Relaxed crystal structures

Ca5YO6 (C2/m), relaxed in r2SCAN:
{"group": "C2/m", "cell": {"a": 5.867, "b": 10.158, "c": 5.867, "beta": 109.49}, "sites": [["Ca", "2a", 0, 0, 0], ["Ca", "4g", 0, 0.3316, 0], ["Ca", "4h", 0, 0.1664, 0.5], ["Y", "2d", 0, 0.5, 0.5], ["O", "4i", 0.2569, 0, 0.7451], ["O", "8j", 0.2442, 0.3375, 0.7451]]}

Ca5ScO6 (C2/m), relaxed in r2SCAN:
{"group": "C2/m", "cell": {"a": 5.785, "b": 10.013, "c": 5.781, "beta": 109.52}, "sites": [["Ca", "2a", 0, 0, 0], ["Ca", "4g", 0, 0.333, 0], ["Ca", "4h", 0, 0.1666, 0.5], ["Sc", "2d", 0, 0.5, 0.5], ["O", "4i", 0.2655, 0, 0.738], ["O", "8j", 0.237, 0.3428, 0.739]]}

Ba5LaO6 (C2/m), relaxed in r2SCAN:
{"group": "C2/m", "cell": {"a": 6.696, "b": 11.608, "c": 6.675, "beta": 109.41}, "sites": [["Ba", "2a", 0, 0, 0], ["Ba", "4g", 0, 0.3332, 0], ["Ba", "4h", 0, 0.1668, 0.5], ["La", "2d", 0, 0.5, 0.5], ["O", "4i", 0.2745, 0, 0.7366], ["O", "8j", 0.2292, 0.3483, 0.7313]]}
